Relaxed structures: P63/mmc AlTi4N3(0001) on Pnma BiCuS2(001)

12 cells of AlTi4N3(0001) on 4 of BiCuS2(001), with [11-20] along [100]; the film is strained by +3.7% and +0.6% in the plane and −1.2% along its normal. The learned potential PET-MAD placed the film on the substrate, for up to three pairs of terminations. DFT then relaxed up to 6 Å on each side of the interface, with the rest of the substrate held and the rest of the film rigid, and the same atoms of each slab alone.

The strained slab of P63/mmc AlTi4N3(0001) alone (12 Al, 36 N and 48 Ti atoms), relaxed in r2SCAN+rVV10:
96
Lattice="0 6.1787 0 -15.567 0 0 0 0 22.4" pbc="T T F"
Ti -10.409 0.327 6.564
Ti -5.22 0.327 6.564
Ti -0.031 0.327 6.564
Ti -13.003 1.872 6.564
Ti -7.814 1.872 6.564
Ti -2.625 1.872 6.564
Ti -10.409 3.417 6.564
Ti -5.22 3.417 6.564
Ti -0.031 3.417 6.564
Ti -13.003 4.961 6.564
Ti -7.814 4.961 6.564
Ti -2.625 4.961 6.564
N -13.865 0.327 7.646
N -8.676 0.327 7.646
N -3.487 0.327 7.646
N -11.271 1.872 7.646
N -6.082 1.872 7.646
N -0.893 1.872 7.646
N -13.865 3.417 7.646
N -8.676 3.417 7.646
N -3.487 3.417 7.646
N -11.271 4.961 7.646
N -6.082 4.961 7.646
N -0.893 4.961 7.646
Ti -12.132 0.327 8.853
Ti -6.943 0.327 8.853
Ti -1.754 0.327 8.853
Ti -14.726 1.872 8.853
Ti -9.537 1.872 8.853
Ti -4.348 1.872 8.853
Ti -12.132 3.417 8.853
Ti -6.943 3.417 8.853
Ti -1.754 3.417 8.853
Ti -14.726 4.961 8.853
Ti -9.537 4.961 8.853
Ti -4.348 4.961 8.853
N -10.402 0.327 10.1
N -5.214 0.327 10.1
N -0.025 0.327 10.1
N -12.997 1.872 10.1
N -7.808 1.872 10.1
N -2.619 1.872 10.1
N -10.402 3.417 10.1
N -5.214 3.417 10.1
N -0.025 3.417 10.1
N -12.997 4.961 10.1
N -7.808 4.961 10.1
N -2.619 4.961 10.1
Ti -13.861 0.328 11.317
Ti -8.672 0.328 11.317
Ti -3.483 0.328 11.317
Ti -11.267 1.872 11.317
Ti -6.078 1.872 11.317
Ti -0.889 1.872 11.317
Ti -13.861 3.417 11.317
Ti -8.672 3.417 11.317
Ti -3.483 3.417 11.317
Ti -11.267 4.962 11.317
Ti -6.078 4.962 11.317
Ti -0.889 4.962 11.317
N -12.126 0.327 12.498
N -6.937 0.327 12.498
N -1.748 0.327 12.498
N -14.721 1.872 12.498
N -9.532 1.872 12.498
N -4.343 1.872 12.498
N -12.126 3.417 12.498
N -6.937 3.417 12.498
N -1.748 3.417 12.498
N -14.721 4.961 12.498
N -9.532 4.961 12.498
N -4.343 4.961 12.498
Ti -10.392 0.328 13.626
Ti -5.203 0.328 13.626
Ti -0.014 0.328 13.626
Ti -12.987 1.872 13.626
Ti -7.798 1.872 13.626
Ti -2.608 1.872 13.626
Ti -10.392 3.417 13.626
Ti -5.203 3.417 13.626
Ti -0.014 3.417 13.626
Ti -12.987 4.962 13.626
Ti -7.798 4.962 13.626
Ti -2.608 4.962 13.626
Al -13.819 0.331 15.829
Al -8.63 0.331 15.829
Al -3.441 0.331 15.829
Al -11.225 1.875 15.829
Al -6.035 1.875 15.829
Al -0.847 1.875 15.829
Al -13.819 3.42 15.829
Al -8.63 3.42 15.829
Al -3.441 3.42 15.829
Al -11.225 4.965 15.829
Al -6.035 4.965 15.829
Al -0.847 4.965 15.829
